Relaxed structures: Cd(0001) on NbN(001) (rock salt structure)

The metal film is strained to fit the substrate, and the learned potential PET-MAD placed it. DFT then relaxed the substrate's upper half and the film's two nearest planes, with the rest of the film rigid.

The substrate's slab alone (44 N and 44 Nb atoms), relaxed in r2SCAN+rVV10:
88
Lattice="-9.3404 -3.1134 0 6.2269 -9.3404 0 0 0 29.3127" pbc="T T F"
N -1.573 -10.89 5.5
N 1.54 -10.89 5.5
N -4.687 -7.777 5.5
N -1.573 -7.777 5.5
N 1.54 -7.777 5.5
N 4.653 -7.777 5.5
N -7.8 -4.663 5.5
N -4.687 -4.663 5.5
N -1.573 -4.663 5.5
N 1.54 -4.663 5.5
N -1.573 -1.55 5.5
Nb -3.132 -9.334 5.794
Nb -0.018 -9.334 5.794
Nb 3.095 -9.334 5.794
Nb 6.209 -9.334 5.794
Nb -6.245 -6.221 5.794
Nb -3.132 -6.221 5.794
Nb -0.018 -6.221 5.794
Nb 3.095 -6.221 5.794
Nb -6.245 -3.107 5.794
Nb -3.132 -3.107 5.794
Nb -0.018 -3.107 5.794
Nb -1.557 -10.897 7.847
N -3.113 -9.34 7.846
N 0 -9.34 7.846
N 3.114 -9.34 7.846
Nb -4.67 -7.784 7.847
Nb -1.557 -7.784 7.847
Nb 1.557 -7.784 7.847
Nb 4.67 -7.784 7.847
N -6.227 -6.227 7.846
N -3.113 -6.227 7.846
N 0 -6.227 7.846
N 3.113 -6.227 7.846
Nb -7.784 -4.67 7.847
Nb -4.67 -4.67 7.847
Nb -1.557 -4.67 7.847
Nb 1.557 -4.67 7.847
N -6.227 -3.113 7.846
N -3.113 -3.113 7.846
N 0 -3.113 7.846
Nb -4.67 -1.557 7.847
Nb -1.557 -1.557 7.847
N 0 0 7.846
N 1.624 -10.775 10.039
N -1.619 -7.911 10.042
N 4.62 -7.717 10.036
N -4.716 -4.832 10.033
N 1.407 -4.768 10.04
N -1.541 -4.519 10.035
N -1.542 -10.953 10.067
N 1.54 -7.751 10.079
N -4.608 -7.728 10.06
N -7.719 -4.549 10.051
N -1.617 -1.643 10.051
Nb -3.152 -9.401 10.199
Nb -0.005 -9.354 10.221
Nb 3.206 -9.306 10.198
Nb 6.138 -9.343 10.168
Nb -6.345 -6.309 10.15
Nb -0.188 -6.258 10.159
Nb -2.991 -6.204 10.156
Nb 3.107 -6.125 10.187
Nb -6.064 -3.084 10.158
Nb -3.269 -3.145 10.153
Nb 0.096 -3.047 10.162
Nb 1.496 -10.854 12.149
Nb -1.539 -10.842 12.148
Nb -4.724 -7.798 12.144
Nb -1.523 -7.803 12.15
Nb 4.673 -7.797 12.148
Nb -7.834 -4.709 12.13
Nb -4.616 -4.671 12.119
Nb -1.591 -4.669 12.119
Nb 1.602 -4.655 12.134
Nb -1.512 -1.554 12.134
Nb 1.556 -7.832 12.155
N -3.076 -12.428 12.447
N 3.129 -9.366 12.448
N -3.132 -9.328 12.444
N -3.111 -6.269 12.412
N -6.214 -6.192 12.429
N 0.014 -6.215 12.376
N -0.012 -3.155 12.436
N -6.239 -3.131 12.37
N -3.122 -3.067 12.392
N -0.006 -9.324 12.544
N 3.093 -6.261 12.457

The strained film alone (56 Cd atoms), relaxed in r2SCAN+rVV10:
56
Lattice="-9.3404 -3.1134 0 6.2269 -9.3404 0 0 0 29.3127" pbc="T T F"
Cd -0.335 -4.129 15.031
Cd -3.226 -3.462 15.041
Cd -2.78 -11.466 15.052
Cd 1.891 -9.902 15.07
Cd -1 -9.241 15.068
Cd -3.89 -8.573 15.067
Cd 3.669 -7.682 15.068
Cd 0.775 -7.015 15.065
Cd -2.116 -6.347 15.081
Cd -5.003 -5.683 15.083
Cd -7.897 -5.022 15.093
Cd 2.559 -4.795 15.073
Cd -6.111 -2.791 15.073
Cd -1.447 -1.234 15.098
Cd 0.501 -10.589 17.858
Cd -2.391 -9.921 17.862
Cd 5.163 -9.026 17.867
Cd 2.271 -8.359 17.865
Cd -0.617 -7.694 17.867
Cd -3.511 -7.029 17.872
Cd -6.405 -6.358 17.863
Cd 4.055 -6.139 17.863
Cd 1.161 -5.47 17.863
Cd -1.73 -4.801 17.864
Cd -4.62 -4.135 17.87
Cd -7.512 -3.466 17.866
Cd 0.048 -2.576 17.851
Cd -2.839 -1.913 17.857
Cd -2.691 -11.547 20.569
Cd 1.979 -9.99 20.569
Cd -0.912 -9.323 20.569
Cd -3.803 -8.656 20.569
Cd 3.758 -7.766 20.569
Cd 0.867 -7.099 20.569
Cd -2.024 -6.432 20.569
Cd -4.915 -5.765 20.569
Cd -7.806 -5.098 20.569
Cd 2.646 -4.875 20.569
Cd -0.245 -4.208 20.569
Cd -3.136 -3.541 20.569
Cd -6.027 -2.874 20.569
Cd -1.357 -1.317 20.569
Cd 0.422 -10.509 23.355
Cd -2.469 -9.842 23.355
Cd 5.093 -8.952 23.355
Cd 2.202 -8.285 23.355
Cd -0.689 -7.618 23.355
Cd -3.58 -6.951 23.355
Cd -6.472 -6.284 23.355
Cd 3.981 -6.061 23.355
Cd 1.09 -5.394 23.355
Cd -1.801 -4.727 23.355
Cd -4.692 -4.06 23.355
Cd -7.583 -3.392 23.355
Cd -0.022 -2.503 23.355
Cd -2.913 -1.836 23.355

The substrate's slab alone (44 N and 44 Nb atoms), relaxed in r2SCAN+rVV10:
88
Lattice="-9.3404 -3.1134 0 6.2269 -9.3404 0 0 0 29.3127" pbc="T T F"
N -1.573 -10.89 5.5
N 1.54 -10.89 5.5
N -4.687 -7.777 5.5
N -1.573 -7.777 5.5
N 1.54 -7.777 5.5
N 4.653 -7.777 5.5
N -7.8 -4.663 5.5
N -4.687 -4.663 5.5
N -1.573 -4.663 5.5
N 1.54 -4.663 5.5
N -1.573 -1.55 5.5
Nb -3.132 -9.334 5.794
Nb -0.018 -9.334 5.794
Nb 3.095 -9.334 5.794
Nb 6.209 -9.334 5.794
Nb -6.245 -6.221 5.794
Nb -3.132 -6.221 5.794
Nb -0.018 -6.221 5.794
Nb 3.095 -6.221 5.794
Nb -6.245 -3.107 5.794
Nb -3.132 -3.107 5.794
Nb -0.018 -3.107 5.794
Nb -1.557 -10.897 7.847
N -3.113 -9.34 7.846
N 0 -9.34 7.846
N 3.114 -9.34 7.846
Nb -4.67 -7.784 7.847
Nb -1.557 -7.784 7.847
Nb 1.557 -7.784 7.847
Nb 4.67 -7.784 7.847
N -6.227 -6.227 7.846
N -3.113 -6.227 7.846
N 0 -6.227 7.846
N 3.113 -6.227 7.846
Nb -7.784 -4.67 7.847
Nb -4.67 -4.67 7.847
Nb -1.557 -4.67 7.847
Nb 1.557 -4.67 7.847
N -6.227 -3.113 7.846
N -3.113 -3.113 7.846
N 0 -3.113 7.846
Nb -4.67 -1.557 7.847
Nb -1.557 -1.557 7.847
N 0 0 7.846
N -1.575 -10.883 10.051
N 1.538 -10.883 10.051
N -4.689 -7.77 10.051
N -1.575 -7.77 10.051
N 1.538 -7.77 10.051
N 4.652 -7.77 10.051
N -7.802 -4.656 10.051
N -4.689 -4.657 10.051
N -1.575 -4.656 10.051
N 1.538 -4.656 10.051
N -1.575 -1.543 10.051
Nb -3.132 -9.329 10.192
Nb -0.019 -9.329 10.192
Nb 3.094 -9.329 10.192
Nb 6.208 -9.329 10.192
Nb -6.246 -6.215 10.192
Nb -3.133 -6.215 10.192
Nb -0.019 -6.215 10.192
Nb 3.094 -6.215 10.192
Nb -6.246 -3.102 10.192
Nb -3.133 -3.102 10.192
Nb -0.019 -3.102 10.192
Nb -1.561 -10.902 12.156
Nb -4.674 -7.789 12.156
Nb -1.561 -7.789 12.156
Nb 1.553 -7.789 12.156
Nb 4.666 -7.789 12.156
Nb -7.787 -4.676 12.156
Nb -4.674 -4.676 12.156
Nb -1.561 -4.676 12.156
Nb 1.553 -4.676 12.156
Nb -4.674 -1.562 12.156
Nb -1.56 -1.562 12.156
N -3.117 -9.343 12.474
N -0.003 -9.343 12.474
N 3.11 -9.343 12.474
N -6.23 -6.23 12.474
N -3.116 -6.23 12.474
N -0.003 -6.23 12.474
N 3.11 -6.23 12.474
N -6.23 -3.116 12.474
N -3.117 -3.116 12.474
N -0.003 -3.116 12.474
N -0.003 -0.003 12.474

The strained film alone (56 Cd atoms), relaxed in r2SCAN+rVV10:
56
Lattice="-9.3404 -3.1134 0 6.2269 -9.3404 0 0 0 29.3127" pbc="T T F"
Cd -2.727 -11.502 14.707
Cd 1.944 -9.945 14.707
Cd -0.947 -9.278 14.707
Cd -3.838 -8.611 14.707
Cd 3.723 -7.721 14.707
Cd 0.832 -7.054 14.707
Cd -2.059 -6.387 14.707
Cd -4.95 -5.719 14.707
Cd -7.841 -5.052 14.707
Cd 2.611 -4.83 14.707
Cd -0.28 -4.163 14.707
Cd -3.171 -3.495 14.707
Cd -6.062 -2.828 14.707
Cd -1.392 -1.272 14.707
Cd 0.509 -10.573 17.523
Cd -2.382 -9.906 17.523
Cd 5.179 -9.017 17.523
Cd 2.288 -8.349 17.523
Cd -0.603 -7.682 17.523
Cd -3.494 -7.015 17.523
Cd -6.385 -6.348 17.523
Cd 4.067 -6.125 17.523
Cd 1.176 -5.458 17.523
Cd -1.715 -4.791 17.523
Cd -4.606 -4.124 17.523
Cd -7.497 -3.457 17.523
Cd 0.064 -2.567 17.523
Cd -2.827 -1.9 17.523
Cd -2.679 -11.543 20.253
Cd 1.992 -9.986 20.253
Cd -0.9 -9.319 20.253
Cd -3.791 -8.652 20.253
Cd 3.771 -7.762 20.253
Cd 0.88 -7.095 20.253
Cd -2.011 -6.428 20.253
Cd -4.902 -5.761 20.253
Cd -7.794 -5.094 20.253
Cd 2.659 -4.871 20.253
Cd -0.232 -4.204 20.253
Cd -3.123 -3.537 20.253
Cd -6.014 -2.87 20.253
Cd -1.344 -1.313 20.253
Cd 0.435 -10.505 23.039
Cd -2.456 -9.838 23.039
Cd 5.105 -8.948 23.039
Cd 2.214 -8.281 23.039
Cd -0.677 -7.614 23.039
Cd -3.568 -6.947 23.039
Cd -6.459 -6.28 23.039
Cd 3.993 -6.057 23.039
Cd 1.102 -5.39 23.039
Cd -1.789 -4.723 23.039
Cd -4.68 -4.056 23.039
Cd -7.571 -3.389 23.039
Cd -0.01 -2.499 23.039
Cd -2.901 -1.832 23.039
